Relaxed structures from a DFT study of an O vacancy in a stack of amorphous Al2O3 between Mo(110) electrodes

They can include metastable forms and reference structures, such as a clean host or a free molecule. Learned potentials proposed many of the starting structures, and made any amorphous part.

A periodic cell (Al66Mo80O98), relaxed in HSE06:
244
Lattice="10.3305 0 0 -0.961 10.8722 0 0.2817 -0.5914 27.2371" pbc="T T T"
Mo 5.822 7.604 0.02
Mo 8.32 9.535 0.049
Mo 1.259 0.715 0.075
Mo 8.952 1.389 0.09
Mo 3.642 2.795 0.114
Mo 8.74 4.182 0.058
Mo 6.098 4.947 0.128
Mo 0.824 6.122 0.105
Mo 8.557 6.842 0.108
Mo 3.225 8.198 0.058
Mo 5.455 10.514 0.083
Mo 7.793 0.483 2.203
Mo 5.117 1.166 2.21
Mo 2.504 1.81 2.177
Mo -0.124 2.498 2.216
Mo 7.54 3.151 2.22
Mo 4.9 3.874 2.182
Mo 2.28 4.528 2.213
Mo -0.326 5.159 2.208
Mo 7.317 5.922 2.226
Mo 4.65 6.587 2.229
Mo 2.012 7.216 2.194
Mo -0.619 7.907 2.226
Mo 7.049 8.63 2.156
Mo 4.389 9.319 2.175
Mo 1.783 9.957 2.177
Mo -0.839 10.633 2.223
Mo 3.946 0.127 4.407
Mo 1.325 0.759 4.439
Mo 8.995 1.457 4.439
Mo 6.355 2.153 4.409
Mo 3.701 2.828 4.431
Mo 1.075 3.472 4.39
Mo 8.758 4.184 4.426
Mo 6.113 4.864 4.429
Mo 3.47 5.531 4.409
Mo 0.833 6.22 4.41
Mo 8.513 6.913 4.383
Mo 5.853 7.604 4.419
Mo 3.221 8.283 4.427
Mo 0.608 8.936 4.427
Mo 8.267 9.627 4.443
Mo 5.63 10.304 4.413
Mo 5.18 1.106 6.628
Mo -0.105 2.492 6.629
Mo 7.605 3.183 6.639
Mo 2.289 4.565 6.63
Mo -0.335 5.174 6.557
Mo 7.296 5.862 6.604
Mo 4.697 6.617 6.597
Mo 2.035 7.246 6.646
Mo -0.576 7.918 6.63
Mo 7.07 8.633 6.632
Mo 4.422 9.297 6.638
Mo -0.828 10.644 6.646
Mo 7.816 0.465 6.661
Mo 2.525 1.817 6.67
Mo 4.941 3.831 6.674
Mo 1.798 9.945 6.678
Mo 8.589 6.846 8.604
Mo 3.425 5.472 8.687
Mo 5.823 7.553 8.708
Mo 3.939 0.113 8.796
Mo 9.191 1.445 8.774
Mo 3.762 2.778 8.764
Mo 0.994 3.598 8.807
Mo 8.84 4.204 8.808
Mo 6.037 4.92 8.822
Mo 3.254 8.142 8.811
Mo 0.584 8.974 8.79
Mo 1.395 0.701 8.888
Mo 6.327 2.112 8.901
Mo 0.716 6.311 8.949
Mo 8.299 9.613 8.946
Mo 5.672 10.382 8.882
O 7.246 3.734 9.946
O 2.733 4.108 10.121
O 9.846 3.022 10.235
O 1.366 7.716 10.472
O 4.441 7.741 10.736
Al 7.849 0.541 10.977
Al 8.457 7.657 10.985
O 4.03 -0.176 11.059
O 1.182 0.905 11.109
Al 5.074 1.432 11.086
Al 4.462 9.508 11.086
Al 9.45 10.39 11.135
O 5.583 4.963 11.244
Al 5.478 6.624 11.582
Al 7.001 3.978 11.701
O 3.548 2.081 11.83
Al 2.711 3.567 11.758
Al 2.644 0.517 11.938
O 8.017 2.214 11.883
O 7.094 7.236 12.048
Al 9.646 3.153 12.095
Al 0.892 7.965 12.149
O 8.622 4.676 12.17
O 9.067 -0.097 12.296
O 1.058 3.58 12.436
O 9.64 7.244 12.414
O 0.543 9.659 12.602
O 5.898 1.08 12.746
O 4.026 9.378 12.92
O 3.309 4.344 13.253
O 5.035 6.938 13.335
O 6.375 3.565 13.391
Al 9.11 5.833 13.368
Al 7.455 2.128 13.585
O 1.952 7.453 13.604
Al 4.815 0.115 13.706
O 3.042 0.367 13.71
Al 6.735 7.425 13.768
Al 3.689 7.937 13.814
O 9.199 2.814 13.976
Al 1.651 4.189 14.022
Al 7.862 10.399 13.968
Al 4.815 3.934 14.181
O 0.272 5.436 14.261
O 6.977 8.992 14.294
Al 0.815 10.198 14.357
O 7.816 6.227 14.551
O 7.738 0.766 14.704
O 9.454 10.544 14.863
Al 1.351 6.57 15.122
O 4.413 2.568 15.162
O 1.285 2.963 15.241
O 5.273 -0.268 15.331
O 5.345 5.241 15.281
O 2.464 5.258 15.552
O 3.773 7.931 15.596
Al 9.782 3.168 15.668
O 1.608 9.456 15.772
Al 6.998 5.429 16.02
Al 6.85 0.076 16.104
O 8.108 3.957 16.134
Al 4.606 6.512 16.25
Al 9.882 -0.004 16.555
Al 2.055 3.826 16.611
O 0.508 7.1 16.605
Al 3.384 9.614 16.568
Al 4.451 1.882 16.706
O 6.319 7.135 16.702
O 7.368 10.064 16.711
O 9.681 1.732 16.841
O 6.351 1.619 17.004
O 0.415 4.276 17.116
Al 0.844 8.711 17.308
Al 7.183 3.148 17.437
O 4.067 0.364 17.521
O 5.099 9.747 17.527
O 3.265 2.969 17.628
O 6.211 4.601 17.626
Al 6.583 8.688 17.568
O -0.285 10.043 17.564
O 3.94 6.074 17.772
Al 0.221 5.813 17.911
O 2.582 8.683 18.03
Al 9.675 1.98 18.636
Al 5.494 0.314 18.745
O 8.299 3.089 18.797
O 9.097 5.874 18.811
Al 5.212 5.364 18.965
O 1.563 6.2 19.022
Al 3.178 7.141 18.989
O 9.375 0.313 19.154
O 0.374 8.465 19.189
O 7.226 8.618 19.21
O 5.274 2.084 19.309
O 0.76 2.489 19.437
Al 3.699 2.856 19.397
Al -0.602 9.965 19.44
Al 2.089 9.602 19.648
Al 8.265 4.647 19.688
O 4.941 7.078 19.7
O 6.865 0.387 19.945
O 3.781 4.549 19.888
O 3.652 10.254 19.993
O 1.817 -0.075 20.082
O 6.559 4.907 20.11
Al 7.326 10.225 20.3
Al 0.87 7.097 20.419
Al 6.367 7.705 20.583
O 2.405 8.112 20.567
Al 1.422 1.561 20.718
Al 6.36 1.908 20.906
O 3.095 2.052 20.861
O 8.946 9.832 21.122
O 9.153 4.633 21.276
O 6.204 9.261 21.38
O 7.965 2.212 21.453
Al 3.134 4.98 21.524
Al 4.632 10.082 21.473
O -0.413 7.483 21.588
O 5.431 3.262 21.68
O 1.867 6.151 21.716
O 7.193 6.59 21.73
Al 6.064 4.926 21.919
O 0.442 1.999 22.136
Al 9.276 3.026 22.132
Al 8.877 6.187 22.09
O 5.356 0.832 22.204
O 4.523 5.845 22.165
Al 4.066 2.396 22.381
Al 2.631 7.686 22.446
O 3.883 8.919 22.539
Al -0.519 9.098 22.603
O 2.825 3.727 22.703
O 1.295 -0.286 23.491
O 1.195 8.314 23.47
O 8.336 8.899 23.657
Al 0.592 1.312 23.812
O 9.165 3.535 23.814
O 6.111 4.698 23.751
O 8.82 6.172 23.836
Al 4.768 5.967 23.991
O 5.859 7.395 23.996
O 5.716 10.215 24.014
O 9.199 0.97 24.134
O 4.324 2.136 24.117
O 3.303 7.132 24.12
Al 5.451 0.692 24.176
Al 7.588 7.368 24.272
Al 4.591 8.757 24.258
Al 7.434 10.296 24.315
Al 2.303 3.962 24.425
O 1.099 5.333 24.492
O 3.285 10.202 24.734
O 6.672 1.959 24.754
O 1.409 2.494 24.823
Al 1.463 9.789 24.772
Al 5.44 3.417 24.913
O 3.881 4.672 24.948
Al 9.662 4.918 24.913
Al 8.396 2.403 25.027
Al 1.648 7.031 24.965
O 7.762 7.439 26.027
O 4.971 8.41 26.053
O 7.505 10.121 26.057
Mo 4.162 -0.376 27.141
Mo 1.277 2.802 27.107
Mo 6.572 1.664 27.216
Mo 3.77 4.981 27.155
Mo 0.883 8.394 27.186

A periodic cell (Al66Mo80O98, net moment 1 μB), relaxed in HSE06:
244
Lattice="10.3305 0 0 -0.961 10.8722 0 0.2817 -0.5914 27.2371" pbc="T T T"
Mo 5.826 7.621 0.015
Mo 8.325 9.543 0.045
Mo 1.26 0.721 0.075
Mo 8.958 1.404 0.085
Mo 3.645 2.8 0.114
Mo 8.745 4.192 0.061
Mo 6.102 4.956 0.131
Mo 0.833 6.133 0.104
Mo 8.556 6.851 0.106
Mo 3.229 8.207 0.053
Mo 5.46 10.527 0.083
Mo 7.793 0.492 2.203
Mo 5.118 1.173 2.211
Mo 2.506 1.815 2.178
Mo -0.124 2.503 2.216
Mo 7.542 3.159 2.219
Mo 4.903 3.881 2.184
Mo 2.282 4.531 2.214
Mo -0.324 5.165 2.205
Mo 7.318 5.929 2.225
Mo 4.65 6.592 2.229
Mo 2.016 7.219 2.193
Mo -0.617 7.914 2.225
Mo 7.047 8.634 2.151
Mo 4.39 9.324 2.173
Mo 1.784 9.963 2.178
Mo -0.839 10.638 2.221
Mo 3.947 0.127 4.405
Mo 1.323 0.762 4.441
Mo 8.992 1.46 4.434
Mo 6.354 2.155 4.411
Mo 3.7 2.827 4.434
Mo 1.074 3.473 4.389
Mo 8.756 4.187 4.429
Mo 6.11 4.865 4.43
Mo 3.471 5.53 4.412
Mo 0.833 6.217 4.412
Mo 8.51 6.913 4.383
Mo 5.854 7.605 4.42
Mo 3.221 8.282 4.429
Mo 0.609 8.933 4.424
Mo 8.265 9.63 4.444
Mo 5.629 10.306 4.41
Mo 5.182 1.102 6.629
Mo -0.106 2.49 6.635
Mo 7.6 3.184 6.642
Mo 2.289 4.557 6.64
Mo -0.339 5.171 6.557
Mo 7.295 5.864 6.61
Mo 4.695 6.61 6.608
Mo 2.038 7.234 6.649
Mo -0.581 7.917 6.628
Mo 7.06 8.63 6.626
Mo 4.421 9.288 6.639
Mo -0.835 10.642 6.63
Mo 7.813 0.465 6.664
Mo 2.524 1.813 6.664
Mo 4.941 3.829 6.681
Mo 1.797 9.938 6.675
Mo 8.583 6.847 8.604
Mo 3.417 5.442 8.709
Mo 5.812 7.544 8.715
Mo 3.936 0.101 8.796
Mo 9.193 1.446 8.766
Mo 3.771 2.759 8.777
Mo 0.978 3.61 8.825
Mo 8.829 4.204 8.822
Mo 6.031 4.911 8.84
Mo 3.244 8.122 8.822
Mo 0.573 8.97 8.764
Mo 1.397 0.698 8.883
Mo 6.31 2.1 8.911
Mo 0.707 6.28 8.938
Mo 8.292 9.604 8.945
Mo 5.684 10.385 8.886
O 7.237 3.708 9.954
O 9.826 3.014 10.239
O 2.737 4.043 10.154
O 1.388 7.652 10.405
O 4.47 7.719 10.727
O 4.054 -0.23 11.018
Al 7.89 0.516 11.002
O 1.215 0.964 10.988
Al 8.427 7.673 10.998
Al 5.042 1.396 11.119
Al 4.503 9.485 11.096
Al -0.807 10.384 11.123
O 5.581 4.958 11.221
Al 5.466 6.602 11.629
Al 6.978 3.955 11.717
Al 2.672 3.459 11.793
Al 2.591 0.346 11.91
O 3.507 1.972 11.868
O 8.002 2.192 11.894
Al 9.616 3.142 12.118
O 7.09 7.198 12.062
Al 0.901 7.983 12.094
O 8.599 4.667 12.17
O 0.564 9.693 12.173
O 9.149 -0.071 12.297
O 9.639 7.259 12.379
O 1.022 3.55 12.465
O 5.897 1.039 12.751
O 4.083 9.35 12.906
O 3.282 4.247 13.294
Al 9.092 5.848 13.349
O 6.329 3.513 13.388
O 5.04 6.932 13.37
Al 7.434 2.09 13.605
O 1.949 7.483 13.561
Al 4.835 0.063 13.724
O 3.043 0.231 13.683
Al 6.753 7.41 13.797
Al 3.679 7.938 13.823
O 9.163 2.817 13.993
Al 1.61 4.215 14.039
Al 7.979 10.421 13.991
Al 4.781 3.825 14.233
O 0.266 5.485 14.228
O 7.142 8.969 14.239
O 7.791 6.161 14.555
O 7.756 0.722 14.707
O 0.151 -0.202 14.955
Al 1.94 -0.099 15.002
Al 1.324 6.642 15.096
O 4.442 2.454 15.241
O 1.229 3.02 15.291
O 5.293 5.158 15.292
O 4.343 10.532 15.339
O 2.417 5.309 15.569
O 3.758 7.882 15.6
Al 9.686 3.156 15.708
O 1.707 9.444 15.887
Al 6.946 5.343 16.035
Al 6.89 0.008 16.122
O 7.992 3.847 16.162
Al 4.56 6.445 16.24
Al 3.628 1.655 16.511
O 0.481 7.147 16.59
Al 3.456 9.555 16.622
Al 9.844 0.006 16.664
Al 1.914 3.952 16.672
O 6.292 7.063 16.68
O 7.411 9.939 16.686
O 9.67 1.75 16.886
O 0.28 4.369 17.124
O 6.651 1.352 17.265
Al 0.857 8.716 17.357
Al 7.067 3.048 17.522
O 5.117 9.647 17.517
O 4.095 0.347 17.58
Al 6.586 8.604 17.56
O -0.176 10.136 17.563
O 3.026 2.939 17.658
O 6.155 4.561 17.66
O 3.911 6.065 17.786
Al 0.141 5.915 17.924
O 2.592 8.679 18.096
Al 5.652 0.459 18.65
Al 9.594 1.976 18.672
O 8.256 3.114 18.846
O 9.018 5.936 18.816
Al 5.196 5.37 18.977
O 1.532 6.231 19.029
Al 3.158 7.144 18.997
O 9.359 0.25 19.068
O 0.24 8.406 19.128
O 7.202 8.571 19.218
O 5.347 2.183 19.316
Al 3.728 2.863 19.362
Al -0.561 9.979 19.424
O 0.652 2.482 19.508
Al 2.234 9.739 19.622
Al 8.249 4.678 19.694
O 4.891 7.082 19.73
O 3.773 4.55 19.883
O 3.786 10.344 19.945
O 6.93 0.434 20.029
O 1.857 -0.064 20.061
O 6.554 4.977 20.137
Al 7.343 10.185 20.276
Al 0.85 7.181 20.404
Al 6.346 7.684 20.596
O 2.332 8.246 20.584
Al 1.429 1.572 20.725
O 3.11 2.064 20.833
Al 6.391 1.964 20.928
O 8.977 9.892 21.112
O 9.191 4.69 21.268
O 6.24 9.249 21.391
Al 4.706 10.142 21.446
O 7.967 2.318 21.511
Al 3.146 5.021 21.512
O -0.405 7.536 21.616
O 5.437 3.301 21.706
O 1.91 6.229 21.686
O 7.201 6.615 21.783
Al 6.083 4.951 21.944
Al 9.328 3.087 22.123
Al 8.894 6.226 22.095
O 5.365 0.872 22.218
O 0.473 2.027 22.163
O 4.54 5.862 22.175
Al 4.066 2.424 22.364
Al 2.632 7.771 22.422
O 3.908 8.981 22.514
Al -0.519 9.146 22.6
O 2.817 3.757 22.68
O 1.3 -0.251 23.501
O 1.209 8.355 23.498
O 8.343 8.933 23.659
Al 0.597 1.347 23.831
O 9.202 3.567 23.821
O 6.123 4.735 23.782
O 8.844 6.205 23.844
Al 4.771 6.006 23.988
O 5.863 7.432 24.004
O 5.723 10.252 24.02
O 4.312 2.172 24.112
O 3.318 7.185 24.106
Al 5.45 0.726 24.153
O 9.206 0.997 24.157
Al 4.597 8.792 24.242
Al 7.593 7.392 24.255
Al 7.438 10.323 24.318
Al 2.311 3.989 24.401
O 1.117 5.365 24.489
O 3.29 10.236 24.736
O 6.664 1.992 24.764
O 1.423 2.529 24.841
Al 1.47 9.826 24.77
Al 5.428 3.447 24.908
O 3.875 4.708 24.943
Al 9.681 4.954 24.912
Al 1.665 7.065 24.943
Al 8.393 2.438 25.012
O 7.765 7.451 26.02
O 4.967 8.436 26.055
O 7.509 10.134 26.061
Mo 4.168 -0.365 27.137
Mo 1.287 2.814 27.099
Mo 6.578 1.676 27.215
Mo 3.779 4.993 27.152
Mo 0.887 8.401 27.192

A periodic cell (Al66Mo80O98), relaxed in HSE06:
244
Lattice="10.3305 0 0 -0.961 10.8722 0 0.2817 -0.5914 27.2371" pbc="T T T"
Mo 3.221 8.189 0.038
Mo 8.317 9.532 0.021
Mo 1.261 0.709 0.064
Mo 8.951 1.393 0.089
Mo 3.643 2.787 0.108
Mo 8.745 4.182 0.058
Mo 6.104 4.949 0.13
Mo 0.831 6.126 0.098
Mo 8.546 6.847 0.091
Mo 5.463 10.528 0.074
Mo 7.038 8.627 2.137
Mo 7.787 0.488 2.199
Mo 5.111 1.167 2.206
Mo 2.502 1.806 2.171
Mo -0.126 2.496 2.212
Mo 7.534 3.154 2.217
Mo 4.898 3.876 2.183
Mo 2.278 4.521 2.208
Mo -0.334 5.159 2.196
Mo 7.311 5.924 2.215
Mo 4.643 6.587 2.22
Mo 2.012 7.209 2.187
Mo -0.624 7.908 2.212
Mo 4.384 9.32 2.162
Mo 1.776 9.953 2.167
Mo -0.845 10.632 2.213
Mo 3.937 0.123 4.399
Mo 1.313 0.758 4.436
Mo 8.981 1.456 4.429
Mo 6.343 2.153 4.409
Mo 3.691 2.822 4.434
Mo 1.065 3.468 4.385
Mo 8.747 4.182 4.427
Mo 6.098 4.861 4.426
Mo 3.462 5.524 4.409
Mo 0.824 6.21 4.407
Mo 8.499 6.907 4.377
Mo 5.845 7.601 4.413
Mo 3.212 8.277 4.423
Mo 0.598 8.926 4.416
Mo 8.254 9.627 4.436
Mo 5.617 10.304 4.404
Mo 5.165 1.103 6.63
Mo -0.118 2.486 6.64
Mo 7.585 3.184 6.642
Mo 2.279 4.55 6.647
Mo -0.349 5.165 6.559
Mo 7.287 5.864 6.607
Mo 4.683 6.604 6.609
Mo 2.026 7.226 6.644
Mo -0.596 7.914 6.62
Mo 7.043 8.63 6.614
Mo 4.408 9.284 6.633
Mo -0.852 10.641 6.616
Mo 7.8 0.467 6.662
Mo 2.511 1.813 6.664
Mo 4.926 3.828 6.686
Mo 1.78 9.936 6.665
Mo 8.562 6.85 8.598
Mo 3.393 5.422 8.73
Mo 5.794 7.54 8.712
Mo 0.549 8.973 8.746
Mo 3.918 0.096 8.792
Mo 9.183 1.452 8.765
Mo 3.747 2.763 8.802
Mo 8.817 4.208 8.835
Mo 3.222 8.123 8.81
Mo 1.383 0.699 8.882
Mo 6.283 2.092 8.909
Mo 0.967 3.614 8.854
Mo 6.009 4.91 8.856
Mo 0.69 6.268 8.923
Mo 8.27 9.6 8.93
Mo 5.675 10.393 8.881
O 7.218 3.688 9.949
O 2.703 4.027 10.212
O 9.82 3.032 10.258
O 1.351 7.648 10.364
O 4.444 7.725 10.669
O 4.033 -0.235 10.982
Al 7.856 0.529 11.032
O 1.211 0.973 10.96
Al 8.352 7.696 11.006
Al 5.007 1.396 11.134
Al 4.486 9.487 11.093
Al 9.493 10.409 11.105
O 5.568 4.968 11.159
Al 5.397 6.598 11.614
Al 6.951 3.959 11.716
Al 2.573 0.323 11.921
O 3.469 1.961 11.851
O 7.999 2.193 11.902
Al 2.613 3.447 11.89
O 6.996 7.248 12.037
O 8.558 4.699 12.134
Al 0.835 7.991 12.052
O 0.521 9.695 12.09
Al 9.593 3.191 12.169
O 9.118 -0.099 12.282
O 9.568 7.271 12.355
O 0.983 3.592 12.584
O 5.895 1.013 12.728
O 4.095 9.343 12.871
O 4.942 6.901 13.322
O 6.287 3.5 13.354
O 3.269 4.128 13.412
Al 9.003 5.864 13.36
O 1.87 7.558 13.487
Al 7.4 2.085 13.617
Al 4.842 0.045 13.741
O 3.057 0.161 13.653
Al 6.651 7.407 13.794
Al 3.616 7.957 13.802
O 9.056 2.901 14.008
Al 7.987 10.39 13.994
Al 1.612 4.264 14.247
O 7.102 8.957 14.237
Al 4.795 3.75 14.303
O 0.147 5.53 14.285
O 7.657 6.128 14.5
O 7.784 0.716 14.706
O 0.172 -0.198 14.915
Al 1.173 6.792 15.029
Al 2.021 0.028 15.123
O 4.619 2.373 15.329
O 5.201 5.166 15.32
O 4.414 10.453 15.312
O 1.064 3.079 15.423
O 2.398 5.58 15.368
O 3.799 7.875 15.559
Al 9.548 3.306 15.694
O 1.69 9.366 15.851
Al 3.933 6.154 16.027
Al 6.938 -0.06 16.127
Al 6.828 5.392 16.12
O 7.876 3.856 16.225
Al 3.559 1.571 16.463
Al 9.905 0.021 16.595
O 0.43 7.144 16.624
Al 3.502 9.501 16.601
O 7.49 9.939 16.701
O 9.806 1.8 16.963
O 6.721 6.952 16.956
O 0.117 4.294 17.241
O 6.817 1.264 17.319
Al 1.223 2.886 17.289
Al 0.852 8.731 17.345
O 4.214 0.303 17.532
O 5.197 9.57 17.514
Al 6.934 3.004 17.588
Al 6.716 8.552 17.6
O -0.2 10.143 17.588
O 5.991 4.456 17.69
O 3.974 6.195 17.732
O 2.966 2.768 17.754
Al 0.298 5.867 17.921
O 2.593 8.704 18.088
Al 5.691 0.352 18.616
Al 9.405 1.92 18.753
O 8.2 3.191 18.897
Al 5.224 5.515 18.884
O 1.667 6.251 18.998
Al 3.202 7.214 18.965
O 0.29 8.452 19.139
O 9.335 0.246 19.186
O 0.712 2.431 19.182
O 9.425 6 19.173
O 5.493 2.154 19.264
Al 3.898 2.897 19.282
O 7.279 8.544 19.296
Al -0.568 9.98 19.439
Al 2.185 9.717 19.623
Al 8.321 4.785 19.698
O 3.902 4.574 19.839
O 4.858 7.154 19.759
O 3.744 10.327 19.939
O 1.848 -0.016 20.031
O 6.908 0.296 20.055
O 6.649 5.31 20.079
Al 0.786 7.115 20.325
Al 7.358 10.098 20.358
Al 1.511 1.643 20.566
Al 6.387 7.589 20.616
O 2.263 8.257 20.621
O 3.186 2.131 20.738
Al 6.479 1.883 20.885
O 9.01 9.838 21.148
O 8.101 2.08 21.438
O 9.074 4.607 21.354
Al 3.211 5.052 21.432
O 6.238 9.157 21.447
Al 4.716 10.097 21.398
O 5.618 3.311 21.629
O 1.926 6.19 21.663
O -0.369 7.487 21.652
Al 6.156 4.994 21.942
O 0.531 2.058 22.02
O 7.251 6.627 21.971
Al 9.31 3.012 22.134
O 5.4 0.869 22.177
O 4.598 5.863 22.154
Al 8.956 6.179 22.157
Al 4.178 2.454 22.278
Al 2.604 7.766 22.381
O 3.882 8.989 22.521
O 2.921 3.771 22.612
Al -0.494 9.096 22.602
O 1.338 -0.268 23.465
O 1.207 8.328 23.536
Al 0.641 1.336 23.713
O 8.368 8.892 23.669
O 9.224 3.504 23.823
O 6.133 4.722 23.787
O 8.906 6.161 23.905
O 4.369 2.187 24.042
Al 4.763 5.987 23.971
O 5.841 7.412 24.049
O 5.737 10.237 24.016
Al 5.475 0.719 24.102
O 9.254 0.962 24.094
O 3.313 7.157 24.083
Al 7.586 7.334 24.189
Al 4.598 8.781 24.22
Al 2.357 3.954 24.315
Al 7.463 10.291 24.288
O 1.148 5.314 24.483
Al 1.489 9.828 24.74
O 3.299 10.255 24.737
O 6.696 1.964 24.765
O 1.456 2.502 24.754
Al 5.455 3.429 24.894
O 3.883 4.684 24.945
Al 9.723 4.889 24.924
Al 1.674 7.029 24.913
Al 8.437 2.371 25.013
O 7.757 7.433 25.992
O 7.516 10.143 26.043
O 4.94 8.451 26.058
Mo 4.169 -0.366 27.115
Mo 1.291 2.801 27.091
Mo 3.777 4.985 27.144
Mo 6.576 1.673 27.206
Mo 6.105 7.031 27.231
Mo 0.881 8.388 27.193
